Relaxed structures from a DFT study of CF2 adsorbed on bare Co(0001)

They can include metastable forms and reference structures, such as a clean host or a free molecule. Learned potentials proposed many of the starting structures, and made any amorphous part.

A slab (CCo64F2, net moment 114.8 μB), relaxed in r2SCAN+rVV10 with the first 32 atoms held:
67
Lattice="9.8533 0 0 -4.9267 8.5332 0 0 0 23" pbc="T T F"
Co 0 1.422 5
Co 2.463 1.422 5
Co 4.927 1.422 5
Co 7.39 1.422 5
Co -1.232 3.555 5
Co 1.232 3.555 5
Co 3.695 3.555 5
Co 6.158 3.555 5
Co -2.463 5.689 5
Co 0 5.689 5
Co 2.463 5.689 5
Co 4.927 5.689 5
Co -3.695 7.822 5
Co -1.232 7.822 5
Co 1.232 7.822 5
Co 3.695 7.822 5
Co 1.232 0.711 7.001
Co 3.695 0.711 7.001
Co 6.158 0.711 7.001
Co 8.622 0.711 7.001
Co 0 2.844 7.001
Co 2.463 2.844 7.001
Co 4.927 2.844 7.001
Co 7.39 2.844 7.001
Co -1.232 4.978 7.001
Co 1.232 4.978 7.001
Co 3.695 4.978 7.001
Co 6.158 4.978 7.001
Co -2.463 7.111 7.001
Co 0 7.111 7.001
Co 2.463 7.111 7.001
Co 4.927 7.111 7.001
Co -0.03 1.44 9.08
Co 2.405 1.44 9.084
Co 7.349 1.45 9.057
Co 4.879 1.451 9.057
Co -1.273 3.58 9.06
Co 1.187 3.586 9.057
Co 3.648 3.58 9.059
Co 6.114 3.584 9.064
Co -2.51 5.718 9.061
Co -0.045 5.715 9.058
Co 2.417 5.716 9.057
Co 4.883 5.719 9.06
Co -1.275 7.848 9.057
Co 1.187 7.85 9.059
Co 3.648 7.847 9.057
Co -3.739 7.859 9.08
Co 3.673 0.732 10.979
Co 6.12 0.732 10.982
Co 8.568 0.733 10.977
Co -0.038 2.87 10.981
Co 2.423 2.869 10.988
Co 4.887 2.871 10.985
Co 7.352 2.871 10.985
Co -1.268 5.003 10.983
Co 1.194 5.002 10.981
Co 3.655 5.003 10.981
Co 6.118 5.001 10.988
Co -2.495 7.132 10.987
Co -0.038 7.132 10.978
Co 2.426 7.132 10.979
Co 4.884 7.135 10.992
Co 1.192 0.738 11.162
C 1.2 0.668 12.934
F 2.247 0.54 13.735
F 0.158 0.749 13.746

A slab (CCo64F2, net moment 115.5 μB), relaxed in r2SCAN+rVV10 with the first 32 atoms held:
67
Lattice="9.8533 0 0 -4.9267 8.5332 0 0 0 23" pbc="T T F"
Co 0 1.422 5
Co 2.463 1.422 5
Co 4.927 1.422 5
Co 7.39 1.422 5
Co -1.232 3.555 5
Co 1.232 3.555 5
Co 3.695 3.555 5
Co 6.158 3.555 5
Co -2.463 5.689 5
Co 0 5.689 5
Co 2.463 5.689 5
Co 4.927 5.689 5
Co -3.695 7.822 5
Co -1.232 7.822 5
Co 1.232 7.822 5
Co 3.695 7.822 5
Co 1.232 0.711 7.001
Co 3.695 0.711 7.001
Co 6.158 0.711 7.001
Co 8.622 0.711 7.001
Co 0 2.844 7.001
Co 2.463 2.844 7.001
Co 4.927 2.844 7.001
Co 7.39 2.844 7.001
Co -1.232 4.978 7.001
Co 1.232 4.978 7.001
Co 3.695 4.978 7.001
Co 6.158 4.978 7.001
Co -2.463 7.111 7.001
Co 0 7.111 7.001
Co 2.463 7.111 7.001
Co 4.927 7.111 7.001
Co 4.881 1.448 9.045
Co 7.35 1.434 9.028
Co -1.26 3.572 9.044
Co 3.639 3.573 9.048
Co 6.119 3.579 9.047
Co -2.506 5.71 9.047
Co -0.044 5.711 9.044
Co 2.423 5.713 9.038
Co 4.888 5.713 9.043
Co -1.273 7.843 9.039
Co -0.038 1.447 9.146
Co 2.409 1.439 9.105
Co 1.186 3.578 9.093
Co 1.191 7.84 9.055
Co 3.663 7.843 9.071
Co -3.738 7.856 9.076
Co 3.69 0.706 10.964
Co 6.127 0.741 10.967
Co 4.888 2.872 10.968
Co 7.372 2.856 10.953
Co -1.27 4.989 10.96
Co 1.202 5.048 10.956
Co 3.672 5.003 10.961
Co 6.122 4.999 10.973
Co -2.498 7.133 10.971
Co -0.038 7.133 10.97
Co 2.423 7.126 10.997
Co 8.531 0.728 11.075
Co -0.054 2.881 11.127
Co 2.441 2.858 11.052
Co 4.907 7.12 11.077
Co 1.188 0.697 11.235
C 4.703 8.461 12.321
F 1.278 2.339 12.576
F 4.672 8.493 13.631

A slab (CCo64F2, net moment 103 μB), relaxed in rev-vdW-DF2 with the first 32 atoms held:
67
Lattice="9.8918 0 0 -4.9459 8.5665 0 0 0 23.0897" pbc="T T F"
Co 0 1.428 5.019
Co 2.473 1.428 5.019
Co 4.946 1.428 5.019
Co 7.419 1.428 5.019
Co -1.237 3.569 5.019
Co 1.237 3.569 5.019
Co 3.709 3.569 5.019
Co 6.182 3.569 5.019
Co -2.473 5.711 5.019
Co 0 5.711 5.019
Co 2.473 5.711 5.019
Co 4.946 5.711 5.019
Co -3.709 7.853 5.019
Co -1.237 7.853 5.019
Co 1.237 7.853 5.019
Co 3.709 7.853 5.019
Co 1.237 0.714 7.028
Co 3.709 0.714 7.028
Co 6.182 0.714 7.028
Co 8.656 0.714 7.028
Co 0 2.855 7.028
Co 2.473 2.855 7.028
Co 4.946 2.855 7.028
Co 7.419 2.855 7.028
Co -1.237 4.997 7.028
Co 1.237 4.997 7.028
Co 3.709 4.997 7.028
Co 6.182 4.997 7.028
Co -2.473 7.139 7.028
Co 0 7.139 7.028
Co 2.473 7.139 7.028
Co 4.946 7.139 7.028
Co 0.004 1.424 9.065
Co 2.484 1.425 9.066
Co 4.954 1.422 9.068
Co 7.425 1.421 9.069
Co -1.229 3.566 9.064
Co 1.245 3.567 9.067
Co 3.719 3.566 9.064
Co 6.19 3.56 9.068
Co -2.467 5.713 9.069
Co 0.008 5.707 9.066
Co 2.482 5.708 9.066
Co 4.957 5.714 9.069
Co -3.702 7.844 9.088
Co -1.234 7.844 9.064
Co 1.244 7.848 9.068
Co 3.723 7.845 9.064
Co 1.241 0.746 11.006
Co 3.717 0.707 11.006
Co 6.188 0.703 11.014
Co 8.658 0.708 11.007
Co 4.944 2.844 11.009
Co 7.431 2.844 11.009
Co 0.003 2.865 11.005
Co 2.481 2.865 11.005
Co -1.229 5 11.005
Co 1.242 5.002 11.009
Co 3.714 5.001 11.004
Co 6.188 4.962 10.998
Co -0.011 7.136 11.01
Co 2.495 7.137 11.009
Co -2.484 7.129 11.099
Co 4.968 7.13 11.098
C -3.705 7.182 12.597
F -3.702 8.308 13.403
F 6.185 6.153 13.5

A slab (CCo64F2, net moment 105.1 μB), relaxed in vdW-DF2 with the first 32 atoms held:
67
Lattice="10.2031 0 0 -5.1016 8.8362 0 0 0 23.8165" pbc="T T F"
Co 0 1.472 5.178
Co 2.55 1.472 5.178
Co 5.102 1.472 5.178
Co 7.652 1.472 5.178
Co -1.276 3.681 5.178
Co 1.276 3.681 5.178
Co 3.826 3.681 5.178
Co 6.377 3.681 5.178
Co -2.55 5.891 5.178
Co 0 5.891 5.178
Co 2.55 5.891 5.178
Co 5.102 5.891 5.178
Co -3.826 8.1 5.178
Co -1.276 8.1 5.178
Co 1.276 8.1 5.178
Co 3.826 8.1 5.178
Co 1.276 0.736 7.25
Co 3.826 0.736 7.25
Co 6.377 0.736 7.25
Co 8.928 0.736 7.25
Co 0 2.945 7.25
Co 2.55 2.945 7.25
Co 5.102 2.945 7.25
Co 7.652 2.945 7.25
Co -1.276 5.155 7.25
Co 1.276 5.155 7.25
Co 3.826 5.155 7.25
Co 6.377 5.155 7.25
Co -2.55 7.363 7.25
Co 0 7.363 7.25
Co 2.55 7.363 7.25
Co 5.102 7.363 7.25
Co 0.001 1.47 9.348
Co 2.564 1.47 9.348
Co 3.836 3.68 9.35
Co 5.11 1.464 9.357
Co 7.658 1.462 9.358
Co -1.27 3.679 9.35
Co 1.284 3.68 9.356
Co 6.384 3.669 9.351
Co -2.545 5.899 9.361
Co 0.007 5.887 9.355
Co 2.56 5.888 9.354
Co 5.112 5.9 9.361
Co -3.818 8.089 9.39
Co -1.277 8.088 9.358
Co 1.284 8.095 9.357
Co 3.843 8.09 9.359
Co 3.832 0.727 11.349
Co 1.279 0.796 11.334
Co -0.001 2.96 11.348
Co 2.56 2.959 11.349
Co 6.382 5.097 11.327
Co -1.269 5.159 11.348
Co 3.829 5.161 11.346
Co 6.38 0.721 11.361
Co 8.929 0.73 11.352
Co 5.095 2.931 11.352
Co 7.666 2.93 11.352
Co 1.28 5.164 11.355
Co -0.018 7.361 11.356
Co 2.576 7.364 11.355
Co -2.568 7.35 11.486
Co 5.125 7.354 11.484
C -3.825 7.389 13.01
F -3.82 8.52 13.844
F 6.374 6.329 13.916

A slab (CCo64F2, net moment 103.1 μB), relaxed in rev-vdW-DF2 with the first 32 atoms held:
67
Lattice="9.8918 0 0 -4.9459 8.5665 0 0 0 23.0897" pbc="T T F"
Co 0 1.428 5.019
Co 2.473 1.428 5.019
Co 4.946 1.428 5.019
Co 7.419 1.428 5.019
Co -1.237 3.569 5.019
Co 1.237 3.569 5.019
Co 3.709 3.569 5.019
Co 6.182 3.569 5.019
Co -2.473 5.711 5.019
Co 0 5.711 5.019
Co 2.473 5.711 5.019
Co 4.946 5.711 5.019
Co -3.709 7.853 5.019
Co -1.237 7.853 5.019
Co 1.237 7.853 5.019
Co 3.709 7.853 5.019
Co 1.237 0.714 7.028
Co 3.709 0.714 7.028
Co 6.182 0.714 7.028
Co 8.656 0.714 7.028
Co 0 2.855 7.028
Co 2.473 2.855 7.028
Co 4.946 2.855 7.028
Co 7.419 2.855 7.028
Co -1.237 4.997 7.028
Co 1.237 4.997 7.028
Co 3.709 4.997 7.028
Co 6.182 4.997 7.028
Co -2.473 7.139 7.028
Co 0 7.139 7.028
Co 2.473 7.139 7.028
Co 4.946 7.139 7.028
Co 4.95 1.427 9.041
Co -2.473 5.709 9.045
Co 3.711 7.852 9.05
Co 0.001 1.439 9.06
Co 2.471 1.436 9.092
Co 7.42 1.428 9.065
Co -1.23 3.566 9.079
Co 1.236 3.57 9.085
Co 3.704 3.567 9.068
Co 6.183 3.571 9.061
Co 0.007 5.705 9.068
Co 2.466 5.705 9.073
Co 4.947 5.711 9.052
Co -3.706 7.852 9.073
Co -1.24 7.851 9.072
Co 1.239 7.854 9.054
Co 6.173 0.714 11.002
Co 8.659 0.71 10.997
Co 4.944 2.847 10.995
Co 7.412 2.854 11.005
Co -1.277 5.026 10.991
Co 3.741 5.015 10.989
Co 6.181 5.004 11.001
Co 0.008 7.142 10.999
Co 2.473 7.149 10.993
Co 4.929 7.137 11.001
Co 1.224 0.668 11.069
Co 3.72 0.72 11.078
Co -0.039 2.826 11.06
Co 2.523 2.852 11.073
Co 1.229 5.053 11.058
Co -2.475 7.131 11.093
C 2.491 0.014 12.281
F 1.225 3.603 12.491
F 2.492 0.018 13.608

A slab (CCo64F2, net moment 105.2 μB), relaxed in vdW-DF2 with the first 32 atoms held:
67
Lattice="10.2031 0 0 -5.1016 8.8362 0 0 0 23.8165" pbc="T T F"
Co 0 1.472 5.178
Co 2.55 1.472 5.178
Co 5.102 1.472 5.178
Co 7.652 1.472 5.178
Co -1.276 3.681 5.178
Co 1.276 3.681 5.178
Co 3.826 3.681 5.178
Co 6.377 3.681 5.178
Co -2.55 5.891 5.178
Co 0 5.891 5.178
Co 2.55 5.891 5.178
Co 5.102 5.891 5.178
Co -3.826 8.1 5.178
Co -1.276 8.1 5.178
Co 1.276 8.1 5.178
Co 3.826 8.1 5.178
Co 1.276 0.736 7.25
Co 3.826 0.736 7.25
Co 6.377 0.736 7.25
Co 8.928 0.736 7.25
Co 0 2.945 7.25
Co 2.55 2.945 7.25
Co 5.102 2.945 7.25
Co 7.652 2.945 7.25
Co -1.276 5.155 7.25
Co 1.276 5.155 7.25
Co 3.826 5.155 7.25
Co 6.377 5.155 7.25
Co -2.55 7.363 7.25
Co 0 7.363 7.25
Co 2.55 7.363 7.25
Co 5.102 7.363 7.25
Co 0.002 1.487 9.349
Co 5.102 1.47 9.326
Co 6.377 3.683 9.347
Co -2.552 5.89 9.327
Co 5.101 5.89 9.334
Co 1.277 8.101 9.336
Co 3.829 8.1 9.333
Co 2.544 1.48 9.392
Co 7.651 1.474 9.352
Co -1.268 3.678 9.37
Co 1.275 3.682 9.374
Co 3.816 3.679 9.357
Co 0.007 5.883 9.355
Co 2.542 5.883 9.364
Co -3.821 8.099 9.365
Co -1.28 8.099 9.362
Co 6.359 0.737 11.345
Co 8.923 0.733 11.339
Co 5.101 2.938 11.336
Co 7.638 2.946 11.349
Co -1.33 5.19 11.331
Co 3.862 5.179 11.33
Co 6.371 5.163 11.34
Co 0.01 7.367 11.336
Co 2.547 7.38 11.334
Co 5.071 7.361 11.339
Co 1.245 0.68 11.436
Co -0.069 2.903 11.413
Co 2.629 2.941 11.421
Co 1.26 5.242 11.412
Co 3.835 0.747 11.451
Co -2.553 7.351 11.46
C 2.562 0.007 12.638
F 1.26 3.716 12.836
F 2.559 0.012 13.994
